Relaxed structures: P6/mmm NbAu2(10-11) on Fm-3m Cu(110)

3 cells of NbAu2(10-11) on 8 of Cu(110), with [01-1-1] along [1-1-2]; the film is strained by +3.7% and +2.3% in the plane and −2.8% along its normal. The learned potential PET-MAD placed the film on the substrate, for up to three pairs of terminations. DFT then relaxed up to 6 Å on each side of the interface, with the rest of the substrate held and the rest of the film rigid, and the same atoms of each slab alone.

The interface (36 Au, 80 Cu and 18 Nb atoms), relaxed in r2SCAN+rVV10:
134
Lattice="5.0479 7.1388 0 -5.0479 7.1388 0 0 0 38.4" pbc="T T F"
Cu -1.258 1.783 6.954
Cu -3.782 5.352 6.954
Cu -1.258 5.352 6.954
Cu 1.266 5.352 6.954
Cu -3.782 8.921 6.954
Cu -1.258 8.921 6.954
Cu 1.265 8.921 6.954
Cu -1.258 12.491 6.954
Cu -2.52 3.568 8.09
Cu 0.004 3.568 8.09
Cu -5.044 7.137 8.09
Cu -2.52 7.137 8.09
Cu 0.004 7.137 8.09
Cu 2.528 7.137 8.09
Cu -2.52 10.706 8.09
Cu 0.004 10.706 8.09
Cu -1.257 1.785 9.387
Cu -3.781 5.354 9.387
Cu -1.257 5.354 9.387
Cu 1.267 5.354 9.387
Cu -3.781 8.924 9.387
Cu -1.257 8.924 9.387
Cu 1.267 8.924 9.387
Cu -1.257 12.493 9.387
Cu -2.523 3.569 10.622
Cu 0.001 3.569 10.622
Cu -5.046 7.139 10.622
Cu -2.523 7.139 10.622
Cu 0.001 7.139 10.622
Cu 2.525 7.139 10.622
Cu -2.523 10.708 10.622
Cu 0.001 10.708 10.622
Cu -1.262 1.785 11.86
Cu 1.262 1.785 11.86
Cu -3.786 5.354 11.86
Cu -1.262 5.354 11.86
Cu 1.262 5.354 11.86
Cu 3.786 5.354 11.86
Cu -1.262 8.923 11.86
Cu 1.262 8.924 11.86
Cu -2.521 3.57 13.088
Cu 0.005 3.57 13.119
Cu 2.518 3.57 13.129
Cu -2.526 7.14 13.112
Cu -0.002 7.141 13.111
Cu 2.522 7.137 13.11
Cu 5.047 7.136 13.112
Cu -0.012 10.708 13.1
Cu -1.253 1.781 14.347
Cu 1.256 8.933 14.344
Cu 1.257 12.482 14.348
Cu -1.254 5.359 14.352
Cu 1.26 5.363 14.393
Cu 3.773 5.354 14.381
Cu -3.788 8.917 14.395
Cu -1.276 8.925 14.381
Cu -2.509 3.57 15.542
Cu 0.02 3.575 15.635
Cu 2.514 3.574 15.639
Cu -2.523 7.121 15.604
Cu 0.001 7.165 15.61
Cu 2.527 7.154 15.599
Cu -0.03 10.71 15.588
Cu 0.005 14.248 15.611
Cu -1.212 1.79 16.835
Cu 1.246 8.961 16.83
Cu 1.249 12.45 16.847
Cu -1.221 5.348 16.854
Cu 1.263 5.392 16.925
Cu 3.745 5.372 16.942
Cu -3.783 8.895 16.919
Cu -1.309 8.911 16.933
Cu -2.385 3.552 17.952
Cu -0.027 10.697 18.038
Cu 2.488 3.579 18.13
Cu -2.514 6.955 18.075
Cu 5.001 7.133 18.102
Cu -0.051 7.161 18.101
Cu 2.543 7.344 18.07
Cu 0.008 3.565 18.171
Au 1.591 5.699 19.627
Au -3.457 8.63 19.622
Au 1.471 10.757 20.043
Nb -1.388 5.872 20.233
Nb 3.659 8.478 20.219
Au 0.466 8.227 20.35
Nb -1.347 10.747 20.376
Au 0.459 13.268 20.375
Au 0.335 3.599 20.682
Au 3.215 5.989 21.865
Au -1.822 8.361 21.856
Au -1.894 3.609 22.109
Nb 0.14 1.21 22.308
Nb 0.149 6.004 22.309
Nb 0.162 10.746 22.479
Au -2.956 6.036 22.691
Au 2.089 8.322 22.683
Au 2.144 3.602 22.755
Au -0.194 8.357 24.142
Au -0.195 13.133 24.142
Au -0.155 3.607 24.185
Nb 1.866 5.989 24.589
Nb -3.182 8.365 24.588
Nb 1.843 10.746 24.632
Au -1.263 5.986 24.913
Au 3.784 8.366 24.913
Au -1.263 10.745 24.913
Au 1.476 3.607 26.375
Au -3.572 5.987 26.375
Au 1.476 8.367 26.375
Nb -1.622 3.608 26.746
Nb 3.426 5.988 26.746
Nb -1.622 8.367 26.746
Au 0.39 1.227 27.1
Au 0.39 5.987 27.1
Au 0.39 10.746 27.1
Au -1.852 5.982 28.593
Au 3.196 8.362 28.593
Au -1.852 10.741 28.593
Nb 0.09 3.607 28.975
Nb 0.09 8.366 28.975
Nb 0.09 13.125 28.975
Au 2.06 5.981 29.303
Au -2.987 8.361 29.303
Au 2.06 10.741 29.303
Au -0.088 1.216 30.944
Nb 1.655 3.605 30.946
Nb -3.393 5.985 30.946
Au -0.088 5.975 30.944
Nb 1.655 8.365 30.946
Au -0.088 10.734 30.944
Au -1.327 3.594 31.49
Au 3.721 5.973 31.49
Au -1.327 8.353 31.49

The strained slab of P6/mmm NbAu2(10-11) alone (36 Au and 18 Nb atoms), relaxed in r2SCAN+rVV10:
54
Lattice="5.0479 7.1388 0 -5.0479 7.1388 0 0 0 25.6" pbc="T T F"
Au 1.526 5.985 6.983
Au -3.522 8.365 6.983
Au 1.526 10.744 6.983
Au 0.339 3.606 7.52
Nb -1.334 5.987 7.506
Au 0.339 8.365 7.52
Nb 3.714 8.367 7.506
Nb -1.334 10.747 7.506
Au 0.339 13.124 7.52
Au -1.825 3.609 9.131
Au 3.223 5.988 9.131
Au -1.825 8.368 9.131
Nb 0.169 1.228 9.489
Nb 0.169 5.988 9.489
Nb 0.169 10.747 9.489
Au 2.11 3.609 9.847
Au -2.937 5.988 9.847
Au 2.11 8.368 9.847
Au -0.142 3.608 11.325
Au -0.143 8.367 11.325
Au -0.142 13.126 11.325
Nb 1.912 5.989 11.768
Nb -3.136 8.368 11.768
Nb 1.912 10.748 11.768
Au -1.223 5.988 12.064
Au 3.825 8.367 12.064
Au -1.223 10.747 12.064
Au 1.516 3.609 13.526
Au -3.532 5.988 13.526
Au 1.516 8.368 13.526
Nb -1.581 3.609 13.897
Nb 3.466 5.989 13.897
Nb -1.581 8.369 13.897
Au 0.43 1.229 14.251
Au 0.43 5.988 14.251
Au 0.43 10.747 14.251
Au -1.811 5.983 15.744
Au 3.237 8.363 15.744
Au -1.811 10.743 15.744
Nb 0.13 3.608 16.125
Nb 0.13 8.368 16.125
Nb 0.131 13.127 16.125
Au 2.101 5.983 16.453
Au -2.947 8.362 16.453
Au 2.101 10.742 16.453
Au -0.047 1.217 18.095
Nb 1.695 3.607 18.096
Nb -3.352 5.986 18.096
Au -0.047 5.976 18.095
Nb 1.695 8.366 18.096
Au -0.047 10.736 18.095
Au -1.286 3.595 18.64
Au 3.761 5.975 18.64
Au -1.286 8.354 18.64
